Relaxed surfaces of ScSn3Ag4Te8 (R-3m)

Miller indices refer to the conventional cell with roughly a = 8.5 Å, c = 21.1 Å. A slab's termination, or an adsorbate's site, needn't be the most stable one. Unless it was free, the lattice is the bulk crystal's, which may come from another functional.

A (01-12) slab (8 Ag, 2 Sc, 6 Sn and 16 Te atoms), relaxed in RPBE with the first 16 atoms held:
32
Lattice="8.7077 0 0 0 8.7066 0 0 0 24.2264" pbc="T T F"
Te 4.354 8.628 10.499
Te 0 8.669 10.49
Sn 2.177 2.176 10.555
Sn 6.531 2.176 10.555
Te 0 4.431 10.61
Te 4.354 4.39 10.62
Ag 2.177 6.529 10.555
Ag 6.531 6.529 10.555
Ag 0 4.352 13.633
Sc 4.354 4.352 13.633
Te 2.204 6.464 13.607
Te 6.503 6.464 13.607
Ag 0 8.705 13.633
Sn 4.354 8.705 13.633
Te 2.204 2.24 13.659
Te 6.503 2.24 13.659
Te 1.995 6.656 6.942
Te 6.713 6.656 6.942
Te 2.03 2.046 7.397
Te 6.678 2.046 7.397
Ag 4.354 0.388 7.513
Sn 0 4.516 7.598
Sc 0 8.674 7.667
Ag 4.354 6.268 8.424
Ag 2.187 2.121 16.601
Ag 6.52 2.121 16.601
Te 0 4.175 16.608
Te 4.354 4.253 16.641
Sn 2.121 6.494 16.564
Sn 6.587 6.494 16.564
Te 0 0.072 16.657
Te 4.354 0.08 16.748

A (01-12) slab (8 Ag, 2 Sc, 6 Sn and 16 Te atoms), relaxed in RPBE with the first 16 atoms held:
32
Lattice="8.7077 0 0 0 8.7066 0 0 0 24.2264" pbc="T T F"
Te 4.354 0.08 6.228
Te 0 0.072 6.319
Te 4.354 4.253 6.336
Ag 2.187 2.121 6.375
Ag 6.52 2.121 6.375
Te 0 4.175 6.368
Sn 2.121 6.494 6.412
Sn 6.587 6.494 6.412
Te 2.204 2.24 9.317
Te 6.503 2.24 9.317
Ag 0 4.352 9.343
Sc 4.354 4.352 9.343
Ag 0 8.705 9.343
Sn 4.354 8.705 9.343
Te 2.204 6.464 9.37
Te 6.503 6.464 9.37
Te 0 8.583 12.293
Te 0 4.428 12.439
Te 4.354 4.376 12.392
Te 4.354 8.551 12.479
Sn 2.234 2.176 12.605
Sn 6.474 2.176 12.605
Ag 1.999 6.663 13.157
Ag 6.709 6.663 13.157
Ag 4.354 6.052 14.756
Sc 0 8.577 15.141
Sn 0 4.355 15.435
Ag 4.354 0.251 15.46
Te 2.029 1.917 15.655
Te 6.679 1.917 15.655
Te 1.961 6.597 16.114
Te 6.747 6.597 16.114

A (01-12) slab with H added as an adsorbate (8 Ag, 1 H, 2 Sc, 6 Sn and 16 Te atoms), relaxed in RPBE with the first 16 atoms held:
33
Lattice="0 8.7066 0 -8.7077 0 0 0 0 24.2264" pbc="T T F"
Te -4.354 0.08 6.228
Te 0 0.072 6.319
Te -4.354 4.253 6.336
Ag -6.52 2.121 6.375
Ag -2.187 2.121 6.375
Te 0 4.175 6.368
Sn -6.587 6.494 6.412
Sn -2.121 6.494 6.412
Te -6.503 2.24 9.317
Te -2.204 2.24 9.317
Sc -4.354 4.352 9.343
Ag 0 4.352 9.343
Sn -4.354 8.705 9.343
Ag 0 8.705 9.343
Te -6.503 6.464 9.37
Te -2.204 6.464 9.37
Sn -6.412 2.263 12.284
Te -4.298 4.437 12.386
Te -0.009 8.59 12.41
Sn -2.203 2.186 12.633
Te -8.706 4.485 12.554
Te -4.359 8.584 12.559
Ag -6.7 6.721 13.23
Ag -2.035 6.687 13.203
Ag -4.413 6.03 14.817
Sc -0.059 8.487 15.254
Ag -4.37 0.259 15.486
Sn -0.125 4.39 15.529
Te -2.018 1.886 15.735
Te -6.674 1.809 16.095
Te -6.801 6.512 16.223
Te -2.056 6.58 16.22
H -6.921 1.618 17.747

A (01-12) slab with CO added as an adsorbate (8 Ag, 1 C, 1 O, 2 Sc, 6 Sn and 16 Te atoms), relaxed in RPBE with the first 16 atoms held:
34
Lattice="0 8.7066 0 -8.7077 0 0 0 0 24.2264" pbc="T T F"
Te -4.354 0.08 6.228
Te 0 0.072 6.319
Te -4.354 4.253 6.336
Ag -6.52 2.121 6.375
Ag -2.187 2.121 6.375
Te 0 4.175 6.368
Sn -6.587 6.494 6.412
Sn -2.121 6.494 6.412
Te -6.503 2.24 9.317
Te -2.204 2.24 9.317
Sc -4.354 4.352 9.343
Ag 0 4.352 9.343
Sn -4.354 8.705 9.343
Ag 0 8.705 9.343
Te -6.503 6.464 9.37
Te -2.204 6.464 9.37
Te 0 8.615 12.327
Te -4.354 4.358 12.371
Te 0 4.443 12.475
Te -4.354 8.558 12.49
Sn -6.479 2.175 12.584
Sn -2.229 2.175 12.584
Ag -6.747 6.732 13.236
Ag -1.96 6.732 13.236
Ag -4.354 5.976 14.712
Sc 0 8.585 15.293
Ag -4.354 0.126 15.512
Sn 0 4.326 15.45
Te -6.614 1.947 15.629
Te -2.094 1.947 15.629
Te -6.704 6.55 16.163
Te -2.004 6.55 16.163
C 0 0.266 17.587
O 0 0.453 18.72

A (01-12) slab with CO added as an adsorbate (8 Ag, 1 C, 1 O, 2 Sc, 6 Sn and 16 Te atoms), relaxed in RPBE with the first 16 atoms held:
34
Lattice="0 8.7066 0 -8.7077 0 0 0 0 24.2264" pbc="T T F"
Te -4.354 0.08 6.228
Te 0 0.072 6.319
Te -4.354 4.253 6.336
Ag -6.52 2.121 6.375
Ag -2.187 2.121 6.375
Te 0 4.175 6.368
Sn -6.587 6.494 6.412
Sn -2.121 6.494 6.412
Te -6.503 2.24 9.317
Te -2.204 2.24 9.317
Sc -4.354 4.352 9.343
Ag 0 4.352 9.343
Sn -4.354 8.705 9.343
Ag 0 8.705 9.343
Te -6.503 6.464 9.37
Te -2.204 6.464 9.37
Sn -6.482 2.263 12.352
Te -4.317 4.422 12.359
Te -0.014 8.598 12.392
Sn -2.216 2.225 12.548
Te -0.013 4.422 12.534
Te -4.306 8.543 12.525
Ag -2.071 6.758 13.294
Ag -6.628 6.925 13.334
Ag -4.393 5.965 14.897
Ag -4.948 1.333 14.975
Sc -0.119 8.499 15.276
Sn -0.055 4.214 15.502
Te -2.229 1.893 15.556
Te -6.845 6.437 16.156
Te -1.984 6.415 16.203
Te -7.166 1.835 16.475
O -3.98 8.657 19.854
C -4.634 7.882 20.374
